Relaxed point defects in AlAgZn6Te2S6 (Cm)

Each is one defect in a periodic cell, named by the atoms that it adds and removes. Nearby atoms may have rearranged, and its site needn't be the most stable one. Unless it was free, the lattice is the bulk crystal's, which may come from another functional.

One interstitial Te atom (Ag3Al3S18Te7Zn18, charge -1, atomic moments summing to 0.6 μB), loosely relaxed in r2SCAN:
49
Lattice="-6.4563 -3.9996 -6.7874 6.5001 -3.9996 -6.8285 -0.0219 -7.9992 6.8079" pbc="T T T"
S -1.108 -8.171 -11.308
Zn 0.346 -6.259 -10.498
Zn 0.064 -9.88 -10.158
S 2.681 -5.846 -9.959
Zn -2.773 -6.27 -8.452
S -0.508 -6.369 -8.228
S -0.754 -9.881 -7.973
Zn 3.386 -6.021 -7.822
Ag -0.235 -12.132 -7.003
Te -3.985 -7.911 -6.97
Al 0.067 -8.071 -6.895
S 2.4 -8.025 -6.82
Al 6.198 -3.996 -6.676
S -0.676 -7.987 -4.696
Zn -3.134 -7.789 -4.585
Zn -3.426 -11.978 -4.5
Zn 3.104 -8.051 -4.534
Zn 3.048 -4.234 -4.459
Te -0.904 -4.002 -4.461
Te -0.865 -12.048 -4.365
Zn 3.457 -12.025 -4.374
Te 5.652 -8.043 -4.419
Zn -3.411 -3.944 -4.107
S -3.968 -9.769 -3.694
Zn 0.187 -9.888 -3.481
S 2.5 -10.012 -3.443
Zn 0.065 -6.127 -3.385
S 2.378 -6.17 -3.349
S -4.07 -5.996 -3.292
Zn -2.924 -9.7 -1.565
S 5.542 -10.279 -1.257
S -0.626 -9.697 -1.301
Te -3.902 -12.02 -1.187
Zn 3.222 -9.96 -1.213
S -0.819 -6.209 -1.226
Zn 3.33 -6.081 -1.193
Zn -3.188 -5.952 -1.12
S -0.792 -1.789 -1.144
Ag -0.576 -12.081 -0.34
Ag -0.239 -4.027 -0.209
S 2.371 -7.974 -0.069
Al 0.05 -7.947 -0.055
Te 2.221 -12.002 -0.032
Te -3.992 -8.032 0.059
S -4.966 -11.189 1.167
S -0.611 -7.996 2.184
S 2.403 -10.134 3.144
Zn 0.117 -9.903 3.497
Zn 0.189 -6.136 3.513

One interstitial Ag atom (Ag4Al3S18Te6Zn18, charge +1), loosely relaxed in r2SCAN:
49
Lattice="-6.4563 -3.9996 -6.7874 6.5001 -3.9996 -6.8285 -0.0219 -7.9992 6.8079" pbc="T T T"
S -0.643 -8.056 -11.419
Zn 0.114 -6.219 -10.217
S 2.568 -6.076 -10.2
Zn 0.196 -9.922 -10.127
S -0.752 -9.77 -8.005
S -0.764 -6.231 -8.023
Zn 3.401 -6.089 -7.989
Zn -3.136 -5.946 -7.968
Ag -0.214 -12.007 -7.071
S 2.381 -7.99 -6.853
Al 0.03 -7.998 -6.843
Te -4.003 -8.001 -6.739
Te 2.56 -3.994 -6.708
S -0.662 -7.938 -4.623
Zn 3.111 -7.917 -4.576
Zn -3.387 -4.089 -4.557
Zn -3.437 -11.996 -4.479
Te -0.862 -11.977 -4.441
Zn 3.487 -11.997 -4.402
Te 5.648 -8.005 -4.416
Te -0.843 -4.003 -4.363
Zn -3.133 -8.005 -4.35
Zn 3.353 -4.01 -4.256
S 2.556 -9.91 -3.375
Zn 0.099 -9.744 -3.379
S 2.502 -1.983 -3.367
S -3.961 -10.013 -3.339
Zn 0.177 -6.098 -3.327
S -3.974 -5.996 -3.345
S 2.504 -6.016 -3.349
Ag 1.245 -11.991 -2.443
S 5.726 -10.238 -1.222
Zn -3.161 -10.044 -1.151
Zn 3.384 -9.882 -1.157
S -0.779 -9.771 -1.188
S -0.771 -6.238 -1.208
Zn 3.339 -6.053 -1.167
Zn -3.129 -5.935 -1.167
S -0.749 -1.786 -1.209
Ag -0.26 -4.023 -0.224
Ag -0.243 -12.016 -0.133
S -4.116 -12.005 -0.024
Al 0.019 -7.996 -0.021
S 2.37 -7.989 -0.016
Al 0.015 -0.018 -0.03
Te -4.013 -7.982 0.088
S -0.611 -7.988 2.219
Zn 0.147 -9.891 3.463
Zn 0.165 -6.096 3.476

One interstitial Zn atom (Ag3Al3S18Te6Zn19, charge +2), loosely relaxed in r2SCAN:
49
Lattice="-6.4563 -3.9996 -6.7874 6.5001 -3.9996 -6.8285 -0.0219 -7.9992 6.8079" pbc="T T T"
S -0.674 -8.083 -11.434
Zn 0.082 -6.291 -10.203
Zn 0.165 -9.942 -10.109
S 2.518 -5.949 -10.135
S -0.771 -9.783 -7.984
S -0.763 -6.228 -8.017
Zn 3.445 -6.132 -7.962
Zn -3.148 -5.941 -7.959
Ag -0.194 -11.999 -7.018
S 2.372 -8.003 -6.85
Al 0.021 -8.008 -6.837
Te 2.575 -4.008 -6.753
Te -4.029 -7.985 -6.736
S -0.681 -7.917 -4.625
Zn 3.072 -7.925 -4.581
Zn -3.403 -4.069 -4.571
Zn -3.411 -11.997 -4.475
Zn 3.554 -11.986 -4.46
Te -0.856 -3.958 -4.465
Te -0.793 -11.994 -4.356
Zn -3.16 -7.976 -4.353
Te 5.602 -8.035 -4.388
Zn 3.333 -4.024 -4.244
S -3.953 -10.013 -3.355
Zn 0.065 -9.7 -3.384
S 2.521 -1.987 -3.374
S 2.503 -10.056 -3.31
S -4 -5.958 -3.346
Zn 0.132 -6.047 -3.35
S 2.467 -6.024 -3.35
Zn 1.269 -11.992 -2.431
S 5.744 -10.223 -1.202
Zn -3.157 -10.056 -1.172
S -0.757 -9.766 -1.196
S -0.77 -6.232 -1.221
Zn 3.321 -6.032 -1.157
Zn -3.125 -5.94 -1.177
S -0.734 -1.804 -1.223
Zn 3.43 -9.866 -1.138
Ag -0.141 -12.007 -0.245
Ag -0.286 -4.031 -0.189
S -4.125 -11.993 -0.025
Al 0.047 -7.979 -0.028
S 2.406 -7.995 -0.015
Al 0.011 -0.029 -0.039
Te -3.99 -7.994 0.072
S -0.577 -7.988 2.213
Zn 0.166 -9.897 3.451
Zn 0.174 -6.099 3.486

One interstitial Zn atom (Ag3Al3S18Te6Zn19, charge +1, atomic moments summing to 0.6 μB), relaxed in r2SCAN:
49
Lattice="-6.4563 -3.9996 -6.7874 6.5001 -3.9996 -6.8285 -0.0219 -7.9992 6.8079" pbc="T T T"
S -0.611 -8.054 -11.408
Zn 0.124 -6.209 -10.203
S 2.547 -6.05 -10.189
Zn 0.21 -9.93 -10.131
S -0.752 -9.769 -8.012
S -0.767 -6.236 -8.019
Zn 3.396 -6.097 -7.98
Zn -3.14 -5.937 -7.958
Ag -0.242 -12.014 -7.08
Al 0.032 -8.002 -6.844
S 2.38 -7.991 -6.846
Te -4.001 -7.996 -6.73
Te 2.582 -3.997 -6.682
S -0.655 -7.942 -4.621
Zn 3.103 -7.941 -4.552
Zn -3.419 -11.998 -4.495
Zn -3.38 -4.074 -4.54
Te -0.842 -11.994 -4.433
Zn 3.47 -11.996 -4.421
Te 5.642 -8.007 -4.412
Te -0.831 -3.995 -4.412
Zn -3.12 -7.999 -4.341
Zn 3.389 -3.998 -4.218
S -3.962 -10.017 -3.351
S 2.506 -9.954 -3.37
Zn 0.072 -9.772 -3.386
Zn 0.176 -6.091 -3.335
S -3.962 -5.995 -3.343
S 2.505 -6.017 -3.347
Zn 1.26 -11.993 -2.37
S 5.715 -10.245 -1.235
Zn -3.178 -10.05 -1.157
Zn 3.373 -9.886 -1.164
S -0.796 -9.758 -1.197
S -0.776 -6.227 -1.213
Zn 3.339 -6.049 -1.166
Zn -3.128 -5.931 -1.164
S -0.755 -1.788 -1.219
Ag -0.179 -12.004 -0.191
Ag -0.259 -4.017 -0.217
S -4.123 -12.002 -0.017
Al 0.013 -7.988 -0.032
S 2.365 -7.99 -0.03
Al 0.011 -0.019 -0.03
Te -4.025 -7.983 0.075
S -0.628 -7.988 2.207
S 2.482 -9.965 3.449
Zn 0.152 -9.889 3.454
Zn 0.161 -6.1 3.464

One interstitial Al atom (Ag3Al4S18Te6Zn18, charge +3), loosely relaxed in r2SCAN:
49
Lattice="-6.4563 -3.9996 -6.7874 6.5001 -3.9996 -6.8285 -0.0219 -7.9992 6.8079" pbc="T T T"
S -0.763 -8.158 -11.43
S 2.271 -6.135 -10.204
Zn 0.107 -9.948 -10.119
Zn -0.058 -6.439 -10.033
S -0.757 -9.943 -7.965
Zn -3.27 -6.019 -7.977
Zn 3.296 -6.005 -8.05
S -0.915 -6.329 -7.939
S 2.308 -8.002 -6.922
Al 6.441 -4.061 -6.858
Ag 0.022 -12.035 -6.781
Te -4.114 -8.089 -6.752
Al -0.052 -8.095 -6.848
S -4.169 -4.044 -6.846
Te 2.376 -4.024 -6.787
Zn 2.972 -7.843 -4.664
S -0.695 -7.988 -4.625
Zn -3.498 -4.107 -4.573
Te 5.535 -8.148 -4.456
Zn -3.132 -8.018 -4.406
Te -0.967 -3.983 -4.418
Zn 3.26 -4.036 -4.404
Al 1.673 -12.155 -4.327
Te -0.92 -12.09 -4.223
S 2.426 -10.14 -3.42
S -4.081 -6.058 -3.396
Zn 0.091 -6.056 -3.386
S 2.419 -6.025 -3.385
S 2.453 -2.003 -3.407
S -3.867 -10.026 -3.313
Zn -0.082 -9.769 -3.312
Zn 0.112 -1.972 -3.328
S -0.839 -6.294 -1.268
Zn -3.19 -5.821 -1.286
Zn 3.335 -6.068 -1.225
S -0.863 -1.789 -1.24
Zn -3.076 -10.216 -1.128
S 5.751 -10.175 -1.131
Zn 3.395 -10.044 -1.141
S -0.735 -9.822 -1.14
Ag -0.368 -4.047 -0.298
Ag -0.358 -12.114 -0.22
Al 0.123 -7.999 -0.103
S 2.451 -8.046 -0.143
Te -3.719 -7.992 0.177
Zn -2.194 -6.625 1.974
S -0.328 -7.956 2.167
Zn 2.764 -8.027 2.204
Zn 0.298 -6.071 3.628

One interstitial Al atom (Ag3Al4S18Te6Zn18, charge +2, atomic moments summing to 0.6 μB), loosely relaxed in r2SCAN:
49
Lattice="-6.4563 -3.9996 -6.7874 6.5001 -3.9996 -6.8285 -0.0219 -7.9992 6.8079" pbc="T T T"
S -0.737 -8.126 -11.414
S 2.292 -6.096 -10.192
Zn 0.162 -9.92 -10.079
Zn -0.051 -6.368 -10.045
Zn 3.301 -6.034 -8.027
S -0.762 -9.869 -7.942
S -0.884 -6.298 -7.927
Zn -3.24 -6.045 -7.943
Ag -0.188 -12.079 -6.909
S 2.316 -8.004 -6.881
Al 6.418 -4.076 -6.854
Al -0.041 -8.059 -6.803
S -4.189 -4.085 -6.831
Te 2.404 -4.017 -6.789
Te -4.11 -8.104 -6.726
S -0.716 -7.977 -4.588
Zn 2.991 -7.973 -4.59
Zn -3.484 -4.065 -4.559
Zn -3.14 -8.002 -4.373
Zn 3.29 -4.069 -4.398
Te -0.944 -3.987 -4.395
Te -0.904 -12.061 -4.265
Al 1.714 -12.098 -4.346
Te 5.57 -8.033 -4.349
S 2.326 -10.066 -3.41
Zn 0.105 -6.07 -3.356
S -4.021 -6.012 -3.354
S 2.432 -6.047 -3.391
S 2.508 -2.043 -3.38
S -3.863 -10.05 -3.333
Zn -0.048 -9.766 -3.263
Zn 0.169 -1.978 -3.319
S 5.71 -10.256 -1.218
Zn 3.365 -10.042 -1.229
S -0.815 -6.282 -1.219
Zn 3.338 -6.064 -1.234
Zn -3.178 -5.866 -1.195
S -0.849 -1.824 -1.233
Zn -3.141 -10.27 -1.135
S -0.8 -9.823 -1.119
Ag -0.318 -12.088 -0.203
S 2.454 -8.06 -0.183
Ag -0.37 -4.038 -0.19
Al 0.129 -8.034 -0.103
Te -3.915 -8.087 0.07
Zn -2.109 -6.532 1.604
Zn 2.64 -8.058 2.187
S -0.237 -7.989 2.16
Zn 0.284 -6.057 3.547

S in place of one Ag atom (Ag2Al3S19Te6Zn18, charge +1), loosely relaxed in r2SCAN:
48
Lattice="-6.4563 -3.9996 -6.7874 6.5001 -3.9996 -6.8285 -0.0219 -7.9992 6.8079" pbc="T T T"
S -0.579 -7.962 -11.404
Zn 0.168 -9.921 -10.201
S 2.486 -6.069 -10.117
Zn 0.147 -6.127 -10.041
S -0.899 -9.807 -8.088
Zn 3.122 -6.476 -7.908
S -0.856 -6.271 -7.901
Zn -3.226 -6.03 -7.917
Ag -0.175 -11.906 -7.005
Al -0.137 -8.116 -6.774
Te 2.562 -4.173 -6.757
Ag -0.137 -4.121 -6.836
S 2.155 -8.262 -6.749
Te -4.263 -8.045 -6.701
Zn 3.096 -8.047 -4.558
Zn -3.316 -11.973 -4.521
S -0.735 -8.023 -4.524
Zn -3.365 -3.994 -4.464
Te -0.765 -12.002 -4.369
Zn -3.149 -8.019 -4.381
Zn 3.414 -4.074 -4.35
Zn 3.367 -12.038 -4.29
Te -0.768 -3.934 -4.183
S 2.51 -6.094 -3.381
S 2.651 -2.004 -3.401
S -3.976 -10.04 -3.346
S 2.545 -9.989 -3.337
Zn 0.178 -9.884 -3.283
Zn 0.177 -6.166 -3.264
S -3.977 -5.987 -3.341
S -0.74 -1.206 -1.461
S 5.728 -10.092 -1.284
Zn -3.071 -10.082 -1.19
Zn -3.091 -6.079 -1.18
Zn 3.331 -9.993 -1.148
S -0.714 -9.904 -1.114
S -0.739 -6.249 -1.133
Zn 3.195 -6.085 -1.146
S -1.133 -3.183 -0.954
S -4.019 -11.985 0.034
S 2.361 -8.078 -0.008
Al 0.002 -8.046 -0.034
Al -6.314 -11.762 0.068
Te -3.987 -8.093 0.11
Te -0.807 -3.952 2.038
S -0.661 -7.969 2.173
Zn 0.372 -9.731 3.342
Zn 0.152 -6.037 3.337

S in place of one Zn atom (Ag3Al3S19Te6Zn17, charge +2), loosely relaxed in r2SCAN:
48
Lattice="-6.4563 -3.9996 -6.7874 6.5001 -3.9996 -6.8285 -0.0219 -7.9992 6.8079" pbc="T T T"
S -0.668 -8.046 -11.51
Zn 0.082 -6.269 -10.189
Zn 0.073 -9.803 -10.116
S 2.472 -6.338 -10.025
Zn -3.178 -5.904 -8.084
S -0.796 -9.786 -7.966
S -0.798 -6.288 -8.038
Zn 3.319 -6.152 -7.818
Ag -0.31 -12.034 -7.016
Al 0.014 -8.021 -6.814
Te 2.383 -4.008 -6.765
S 2.368 -8.02 -6.7
Te -4.055 -7.893 -6.734
Zn 3.639 -11.491 -4.598
S -0.608 -8.023 -4.577
Te -0.907 -4.017 -4.584
Zn -3.381 -12.037 -4.495
Zn -2.933 -8.296 -4.546
Te -0.805 -12.061 -4.354
Te 5.672 -7.954 -4.399
Zn 3.113 -7.919 -4.401
Zn 3.344 -4.024 -4.385
S -3.498 -4.117 -4.121
S -3.948 -10.009 -3.409
Zn 0.188 -9.938 -3.341
S 2.519 -9.926 -3.333
Zn 0.104 -6.104 -3.319
S 2.432 -5.962 -3.344
S -4.014 -5.874 -3.099
S 5.64 -10.233 -1.255
S -0.869 -1.793 -1.253
Zn -3.127 -10.053 -1.231
S -0.767 -9.729 -1.223
S -0.794 -6.194 -1.189
Zn 3.275 -5.973 -1.158
Zn 3.312 -9.888 -1.14
Zn -3.121 -5.943 -0.918
S -4.191 -11.975 -0.394
Ag -0.283 -12.024 -0.395
Ag -0.312 -3.972 -0.208
Al 0.06 -7.974 -0.056
S 2.388 -7.957 -0.037
Te -4.07 -8.078 0.111
S -0.584 -7.946 2.183
S 2.406 -10.033 3.332
Zn 0.078 -9.891 3.457
Zn 0.18 -6.049 3.482
Al 0.017 -8.012 6.661

Te in place of one Ag atom (Ag2Al3S18Te7Zn18, charge +3), loosely relaxed in r2SCAN:
48
Lattice="-6.4563 -3.9996 -6.7874 6.5001 -3.9996 -6.8285 -0.0219 -7.9992 6.8079" pbc="T T T"
S -0.631 -7.913 -11.374
Zn 0.174 -9.788 -10.207
S 2.497 -5.999 -10.161
Zn 0.155 -6.056 -10.067
S -0.85 -9.759 -8.1
Zn 3.184 -5.979 -7.975
Zn -3.134 -5.75 -8.02
S -0.822 -6.216 -7.927
Ag -0.248 -11.943 -7.108
Al -0.019 -8.04 -6.859
S 2.349 -8.019 -6.915
Te -3.98 -8.004 -6.849
Ag -0.274 -4.096 -6.755
Al 0.095 -15.77 -6.746
Te 2.441 -3.94 -6.699
S -0.747 -8.073 -4.649
Zn 3.011 -8.061 -4.633
Te 5.648 -8.01 -4.579
Zn -3.321 -12 -4.495
Zn -3.365 -3.955 -4.459
Te -0.798 -12 -4.446
Zn 3.295 -11.985 -4.338
Zn -3.187 -8.039 -4.259
Zn 3.383 -3.989 -4.344
Te -0.808 -3.997 -4.062
S 2.514 -6.088 -3.451
S -3.977 -10.038 -3.353
S 2.498 -9.948 -3.375
Zn 0.191 -6.285 -3.425
S -4.008 -5.991 -3.417
Zn 0.147 -9.938 -3.302
S 5.674 -10.148 -1.299
Zn 3.266 -6.23 -1.283
Zn -3.102 -10.021 -1.168
Zn 3.315 -9.926 -1.191
S -0.791 -6.515 -1.221
Zn -3.293 -6.01 -1.209
S -0.759 -9.929 -1.138
S -0.775 -1.512 -1.134
Te -0.299 -4.016 -0.588
S -4.075 -11.932 0.042
S 2.366 -8.022 0.001
Al 0.044 -8.2 0.058
Te -4.045 -8.024 0.083
S -0.711 -8.023 2.23
S 2.497 -9.954 3.44
Zn 0.176 -6.189 3.428
Zn 0.201 -9.76 3.505

Te in place of one Ag atom (Ag2Al3S18Te7Zn18, charge +1), loosely relaxed in r2SCAN:
48
Lattice="-6.4563 -3.9996 -6.7874 6.5001 -3.9996 -6.8285 -0.0219 -7.9992 6.8079" pbc="T T T"
S -0.61 -7.93 -11.411
Zn 0.156 -9.886 -10.283
S 2.517 -6.026 -10.164
Zn 0.168 -6.088 -10.076
S -0.823 -9.804 -8.139
S -0.836 -6.239 -7.954
Zn 3.155 -6.148 -7.943
Zn -3.186 -5.961 -7.908
Ag -0.179 -11.919 -7.027
Al 0.105 -15.829 -6.807
Al -0.171 -8.078 -6.817
S 2.132 -7.997 -6.757
Ag -0.207 -4.133 -6.849
Te -4.042 -8.016 -6.665
Te 2.484 -4.011 -6.695
S -0.7 -8.103 -4.556
Zn 3.072 -8.035 -4.54
Zn -3.393 -3.998 -4.496
Zn -3.334 -11.974 -4.436
Te -0.789 -11.999 -4.393
Zn 3.355 -11.978 -4.311
Zn -3.089 -8.012 -4.319
Zn 3.393 -3.993 -4.322
Te -0.796 -4.011 -4.109
Zn 0.284 -6.303 -3.414
S -4.01 -5.972 -3.376
S 2.562 -6.047 -3.37
S -3.974 -10.003 -3.321
S 2.528 -9.965 -3.308
S 2.55 -1.968 -3.338
Zn 0.182 -9.948 -3.239
S -0.811 -6.608 -1.362
S 5.73 -10.105 -1.288
S -0.832 -1.43 -1.31
Zn -3.112 -9.992 -1.151
Zn -3.344 -5.807 -1.157
S -0.736 -9.919 -1.074
Zn 3.371 -9.945 -1.129
Zn 3.28 -6.047 -1.143
Te -0.818 -4.043 -1.014
S -4.068 -11.934 0.016
Al 0.108 -8.12 0.026
S 2.42 -8.028 0.029
Te -3.98 -7.947 0.103
Te -0.846 -4.003 2.015
S -0.653 -7.977 2.193
Zn 0.25 -9.737 3.45
Zn 0.157 -6.064 3.369

Te in place of one Ag atom (Ag2Al3S18Te7Zn18, charge +2, atomic moments summing to 0.6 μB), relaxed in r2SCAN:
48
Lattice="-6.4563 -3.9996 -6.7874 6.5001 -3.9996 -6.8285 -0.0219 -7.9992 6.8079" pbc="T T T"
S -0.615 -7.919 -11.394
Zn 0.168 -9.851 -10.255
Zn 0.165 -6.066 -10.071
S 2.514 -6.002 -10.147
S -0.832 -9.778 -8.128
S -0.825 -6.227 -7.939
Zn 3.168 -6.023 -7.94
Zn -3.174 -5.883 -7.949
Ag -0.232 -11.922 -7.063
Al -0.063 -8.061 -6.854
S 2.28 -8.021 -6.861
Al 0.107 -15.782 -6.773
Ag -0.247 -4.112 -6.804
Te -4.013 -8.023 -6.749
Te 2.459 -3.949 -6.677
Te 5.673 -8.005 -4.702
S -0.724 -8.087 -4.624
Zn 3.074 -8.056 -4.598
Zn -3.348 -11.988 -4.465
Te -0.81 -11.997 -4.414
Zn -3.369 -3.974 -4.45
Zn 3.328 -11.972 -4.315
Zn -3.159 -8.032 -4.29
Zn 3.399 -3.986 -4.317
Te -0.79 -3.997 -4.072
S 2.505 -9.95 -3.352
Zn 0.253 -6.313 -3.436
S 2.552 -6.079 -3.416
S -4.002 -5.989 -3.389
S -3.972 -10.023 -3.323
Zn 0.154 -9.936 -3.283
S 5.693 -10.118 -1.296
S -0.809 -6.575 -1.311
Zn 3.33 -9.93 -1.175
Zn 3.268 -6.139 -1.207
Zn -3.311 -5.979 -1.18
S -0.813 -1.444 -1.221
Zn -3.106 -10.032 -1.146
S -0.752 -9.924 -1.111
Te -0.602 -4.016 -0.861
Al 0.072 -8.163 0.038
S 2.386 -8.027 0.016
S -4.063 -11.949 0.052
Te -4.028 -8.019 0.111
S -0.684 -7.982 2.206
Zn 0.169 -6.107 3.401
S 2.506 -9.957 3.465
Zn 0.221 -9.717 3.476

Te in place of one Zn atom (Ag3Al3S18Te7Zn17, charge +2), loosely relaxed in r2SCAN:
48
Lattice="-6.4563 -3.9996 -6.7874 6.5001 -3.9996 -6.8285 -0.0219 -7.9992 6.8079" pbc="T T T"
S -0.571 -7.963 -11.304
Zn 0.213 -9.931 -10.159
Zn 0.163 -6.056 -10.11
S -0.799 -9.8 -8.057
Zn -2.994 -5.916 -7.961
S -0.672 -6.166 -7.911
Zn 2.874 -6.065 -7.946
Ag -0.251 -12.05 -7.093
S 2.308 -8.059 -6.85
Al -0.019 -8.061 -6.82
Te -3.868 -8.021 -6.756
S -4.16 -4.037 -6.833
Al -0.049 -15.913 -6.727
Zn -3.384 -11.971 -4.588
S -0.681 -8.012 -4.596
Zn 3.119 -8.03 -4.593
Te 5.717 -8.017 -4.584
Zn -3.489 -3.972 -4.499
Te -0.826 -11.986 -4.448
Zn 3.376 -11.946 -4.403
Zn 3.49 -4.124 -4.401
Te -0.814 -4.007 -4.41
Zn -3.125 -8.051 -4.294
S 2.479 -13.986 -3.403
S -4.009 -10.063 -3.38
S 2.512 -9.954 -3.402
Zn 0.176 -9.892 -3.358
S 2.518 -6.068 -3.432
S -3.952 -5.988 -3.392
S 2.792 -2.063 -3.414
Zn 0.185 -6.196 -3.345
Te 0.29 -2.199 -2.673
S 5.68 -10.256 -1.309
S -0.858 -9.665 -1.282
Zn -3.229 -10.063 -1.192
Zn 3.319 -9.927 -1.223
S -0.764 -6.093 -1.22
Zn 3.297 -6.144 -1.244
Zn -3.135 -5.947 -1.209
S -1.305 -1.748 -0.614
Ag -0.335 -11.828 -0.282
Ag 0 -3.788 -0.336
S 2.322 -8.002 -0.066
Al -0.049 -7.924 -0.067
Te -4.051 -7.988 0.041
Te 2.364 -11.892 0.108
S -0.758 -7.951 2.089
Zn 0.117 -6.181 3.347

Te in place of one Zn atom (Ag3Al3S18Te7Zn17, charge +1, atomic moments summing to 0.7 μB), loosely relaxed in r2SCAN:
48
Lattice="-6.4563 -3.9996 -6.7874 6.5001 -3.9996 -6.8285 -0.0219 -7.9992 6.8079" pbc="T T T"
S -0.56 -7.947 -11.304
Zn 0.209 -9.912 -10.153
Zn 0.176 -6.024 -10.13
S -0.789 -9.777 -8.047
Zn -2.989 -5.928 -7.985
S -0.667 -6.17 -7.935
Zn 2.95 -6.026 -7.937
Ag -0.289 -12.048 -7.105
Al -0.007 -8.042 -6.819
S 2.32 -8.038 -6.848
S -4.158 -4.035 -6.847
Al 6.426 -3.962 -6.754
Te -3.881 -7.993 -6.73
Zn -3.387 -11.951 -4.599
S -0.66 -8.007 -4.597
Zn 3.117 -8.021 -4.576
Zn -3.52 -3.953 -4.507
Te -0.873 -4.008 -4.461
Te -0.833 -11.96 -4.446
Zn 3.418 -11.948 -4.439
Te 5.689 -8.03 -4.45
Zn 3.498 -4.111 -4.424
Zn -3.106 -8.04 -4.291
S 2.829 -2.039 -3.457
S 2.49 -13.968 -3.395
S -4.009 -10.049 -3.377
S 2.51 -9.968 -3.408
Zn 0.185 -9.891 -3.36
Zn 0.176 -6.148 -3.393
S -3.959 -5.973 -3.389
S 2.508 -6.043 -3.435
Te 0.349 -2.341 -2.636
S 5.668 -10.289 -1.275
S -0.857 -9.65 -1.293
S -0.788 -6.138 -1.268
Zn -3.222 -10.052 -1.19
Zn 3.315 -9.932 -1.223
Zn 3.3 -6.093 -1.246
Zn -3.152 -5.947 -1.201
S -1.253 -1.798 -0.574
Ag -0.37 -11.832 -0.328
Ag -0.077 -3.972 -0.237
S 2.327 -7.97 -0.086
Al -0.046 -7.918 -0.067
Te -4.075 -7.988 0.032
Te 2.33 -11.875 0.107
S -0.731 -7.941 2.074
Zn 0.113 -6.215 3.391

Te in place of one Al atom (Ag3Al2S18Te7Zn18, charge +1), loosely relaxed in r2SCAN:
48
Lattice="-6.4563 -3.9996 -6.7874 6.5001 -3.9996 -6.8285 -0.0219 -7.9992 6.8079" pbc="T T T"
S -0.849 -8.072 -10.817
S 2.478 -6.049 -10.259
Zn 0.149 -6.143 -10.021
Zn 0.219 -9.945 -9.929
Zn 3.18 -6.197 -8.086
Zn -3.031 -5.842 -7.917
S -0.741 -9.881 -7.805
S -0.641 -6.127 -7.825
Ag -0.204 -12.242 -6.967
Al -0.003 -8.022 -6.755
S 2.345 -8.025 -6.832
Te -3.97 -7.938 -6.779
Te 2.937 -3.966 -6.633
Zn -3.331 -3.998 -4.625
Zn -3.401 -12.015 -4.517
S -0.7 -7.989 -4.549
Zn 3.073 -8.017 -4.53
Te 5.635 -7.905 -4.465
Te -0.717 -4.003 -4.477
Te -0.859 -12.085 -4.38
Zn 3.304 -12.028 -4.432
Zn -3.149 -7.98 -4.368
Zn 3.274 -4.03 -3.976
S 2.388 -10.014 -3.493
S -3.959 -10.012 -3.402
Zn 0.065 -9.908 -3.424
S -3.957 -5.934 -3.387
Zn 0.109 -6.136 -3.288
S 2.433 -6.106 -3.295
S 5.458 -10.027 -1.649
S -0.953 -1.92 -1.423
Zn 3.122 -9.751 -1.343
Zn -3.095 -10.133 -1.201
S -0.697 -9.824 -1.213
S -0.817 -6.197 -1.169
Zn -3.169 -5.938 -1.204
Zn 3.351 -6.035 -1.14
Ag 0.152 -11.915 -0.218
Ag -0.19 -3.962 -0.245
S -3.931 -11.979 -0.062
Al -0.032 -7.996 -0.057
Te 5.835 -11.893 0.001
Te -4.006 -8.045 -0.022
S 2.31 -7.965 -0.033
S -0.709 -8 2.152
Zn 0.199 -6.073 3.187
Zn 0.169 -9.85 3.358
S 2.458 -9.93 3.504

Ag in place of one S atom (Ag4Al3S17Te6Zn18, charge +1), relaxed in r2SCAN:
48
Lattice="-6.4563 -3.9996 -6.7874 6.5001 -3.9996 -6.8285 -0.0219 -7.9992 6.8079" pbc="T T T"
S -0.576 -8.001 -11.42
Zn 0.127 -9.955 -10.155
Zn 0.161 -6.117 -10.197
S 2.533 -6.031 -10.206
S -0.893 -9.825 -8.047
S -0.695 -6.268 -7.992
Zn -3.037 -5.956 -7.995
Zn 2.592 -6.335 -7.937
Ag -0.257 -12.016 -7.044
S 2.22 -8.212 -6.762
Al -0.111 -8.115 -6.79
Te -4.102 -7.957 -6.797
Al -6.294 -4.053 -6.814
Te 2.603 -4.027 -6.78
Te 5.655 -7.938 -4.746
S -0.748 -8.01 -4.566
Zn -3.4 -11.995 -4.504
Zn 3.114 -7.997 -4.49
Zn -3.318 -4.052 -4.477
Te -0.839 -11.994 -4.393
Zn 3.438 -11.944 -4.412
Zn -3.193 -7.979 -4.379
Te -0.767 -3.977 -4.353
Zn 3.412 -4.053 -4.321
S -3.993 -10.003 -3.389
S 2.512 -9.977 -3.377
S 2.455 -6.043 -3.395
S 2.551 -2 -3.384
Zn 0.146 -9.876 -3.333
Zn 0.101 -6.14 -3.272
S -4.008 -5.986 -3.336
Zn 0.227 -1.952 -3.082
Ag 4.78 -12.914 -1.597
S 5.751 -10.26 -1.303
Zn -3.131 -10.049 -1.215
S -0.762 -9.786 -1.183
Zn 3.363 -9.846 -1.224
Zn -3.039 -6.08 -1.213
Zn 3.194 -6.069 -1.198
S -0.71 -6.105 -1.082
Ag -0.112 -2.767 -0.482
Ag -0.174 -12.015 -0.207
S -4.004 -11.999 -0.001
Al -0.028 -7.982 -0.018
S 2.339 -8.013 -0.026
Te -4.038 -8.046 0.064
S -0.637 -8.029 2.25
Zn 0.126 -6.024 3.327
